Relaxed crystal structures

NiRhO(PO4) (C2/c), relaxed in r2SCAN+U:
{"group": "C2/c", "cell": {"a": 7.614, "b": 7.654, "c": 7.196, "beta": 123.14}, "sites": [["Rh", "4b", 0, 0.5, 0], ["Ni", "4c", 0.25, 0.25, 0], ["P", "4e", 0, 0.1319, 0.25], ["O", "4e", 0, 0.6262, 0.25], ["O", "8f", 0.0527, 0.2487, 0.1133], ["O", "8f", 0.8118, 0.0084, 0.1139]]}

NiPdO(PO4) (C2/c), relaxed in r2SCAN+U:
{"group": "C2/c", "cell": {"a": 7.582, "b": 7.911, "c": 7.052, "beta": 121.51}, "sites": [["Pd", "4b", 0, 0.5, 0], ["Ni", "4c", 0.25, 0.25, 0], ["P", "4e", 0, 0.1167, 0.25], ["O", "4e", 0, 0.6233, 0.25], ["O", "8f", 0.0453, 0.2294, 0.1042], ["O", "8f", 0.8145, -0.005, 0.1202]]}

NiVO(PO4) (C2/c), relaxed in r2SCAN+U:
{"group": "C2/c", "cell": {"a": 7.491, "b": 7.626, "c": 7.133, "beta": 121.16}, "sites": [["V", "4b", 0, 0.5, 0], ["Ni", "4c", 0.25, 0.25, 0], ["P", "4e", 0, 0.1225, 0.25], ["O", "4e", 0, 0.6109, 0.25], ["O", "8f", 0.0351, 0.2396, 0.0975], ["O", "8f", 0.8097, 0.0002, 0.1304]]}

NiTiO(PO4) (C2/c), relaxed in r2SCAN+U:
{"group": "C2/c", "cell": {"a": 7.621, "b": 7.611, "c": 7.193, "beta": 120.48}, "sites": [["Ti", "4b", 0, 0.5, 0], ["Ni", "4c", 0.25, 0.25, 0], ["P", "4e", 0, 0.1188, 0.25], ["O", "4e", 0, 0.6097, 0.25], ["O", "8f", 0.0446, 0.239, 0.1071], ["O", "8f", 0.8139, -0.0008, 0.1252]]}

NiVO(PO4) (C2/c), relaxed in PBE+U:
{"group": "C2/c", "cell": {"a": 7.581, "b": 7.732, "c": 7.225, "beta": 121.33}, "sites": [["V", "4b", 0, 0.5, 0], ["Ni", "4c", 0.25, 0.25, 0], ["P", "4e", 0, 0.1244, 0.25], ["O", "4e", 0, 0.6097, 0.25], ["O", "8f", 0.0358, 0.2412, 0.0988], ["O", "8f", 0.8099, 0.0024, 0.1299]]}

NiVO(PO4) (C2/m), relaxed in r2SCAN+U:
{"group": "C2/m", "cell": {"a": 13.317, "b": 5.378, "c": 5.316, "beta": 113.39}, "sites": [["Ni", "2a", 0, 0, 0], ["Ni", "2c", 0, 0, 0.5], ["V", "4e", 0.25, 0.25, 0], ["P", "4i", 0.3805, 0, 0.6264], ["O", "4i", 0.1332, 0, 0.888], ["O", "4i", 0.3036, 0, 0.7803], ["O", "4i", 0.3164, 0, 0.3081], ["O", "8j", 0.0542, 0.2599, 0.305]]}
